Relaxed crystal structures

GdMoO5 (P21/c), relaxed in r2SCAN:
{"group": "P2_1/c", "cell": {"a": 5.324, "b": 12.596, "c": 6.927, "beta": 116.42}, "sites": [["Gd", "4e", 0.1575, 0.0612, 0.2839], ["Mo", "4e", 0.4176, 0.1361, 0.8554], ["O", "4e", 0.0455, 0.5549, 0.9884], ["O", "4e", 0.2101, 0.0578, 0.9551], ["O", "4e", 0.2693, 0.6596, 0.419], ["O", "4e", 0.2722, 0.2389, 0.2659], ["O", "4e", 0.4845, 0.5771, 0.8392]]}

MgFe2Mo2O8Cl2 (C2/m), relaxed in r2SCAN:
{"group": "C2/m", "cell": {"a": 9.826, "b": 9.818, "c": 5.095, "beta": 91.6}, "sites": [["Mg", "2a", 0, 0, 0], ["Fe", "4i", 0.2503, 0, 0.3144], ["Mo", "4h", 0, 0.2435, 0.5], ["O", "8j", 0.0827, 0.136, 0.2671], ["O", "8j", 0.1206, 0.346, 0.663], ["Cl", "4i", 0.2325, 0, 0.8092]]}

NaFe2Mo2O8(OH)·H2O (Cm), relaxed in r2SCAN:
{"group": "Cm", "cell": {"a": 9.426, "b": 6.43, "c": 7.577, "beta": 116.29}, "sites": [["Na", "2a", -0.0014, 0, 0.0005], ["Fe", "4b", 0.2448, 0.2448, 0.5047], ["Mo", "2a", 0.418, 0, 0.2193], ["Mo", "2a", 0.5787, 0, 0.7834], ["O", "2a", 0.1457, 0, 0.585], ["O", "2a", 0.2582, 0, 0.9888], ["O", "2a", 0.3328, 0, 0.3945], ["O", "2a", 0.6663, 0, 0.6095], ["O", "2a", 0.7375, 0, 0.0158], ["O", "2a", 0.8485, 0, 0.4111], ["O", "4b", 0.0379, 0.2765, 0.2472], ["O", "4b", 0.4585, 0.223, 0.7543], ["H", "2a", 0.1766, 0, 0.7258], ["H", "2a", 0.8156, 0, 0.2686], ["H", "2a", 0.9722, 0, 0.4825]]}

CaLaCrMoO6 (Pc), relaxed in r2SCAN:
{"group": "Pc", "cell": {"a": 5.503, "b": 5.578, "c": 9.487, "beta": 125.39}, "sites": [["Ca", "2a", 0, 0.2039, 0], ["La", "2a", 0.4805, 0.2845, 0.4984], ["Cr", "2a", 0.7386, 0.2506, 0.2493], ["Mo", "2a", 0.2413, 0.2497, 0.7513], ["O", "2a", 0.0615, 0.0433, 0.2904], ["O", "2a", 0.4077, 0.4523, 0.2049], ["O", "2a", 0.4929, 0.0356, 0.7135], ["O", "2a", 0.5713, 0.2644, 1.0013], ["O", "2a", 0.9201, 0.2299, 0.4996], ["O", "2a", 0.9861, 0.4568, 0.7906]]}
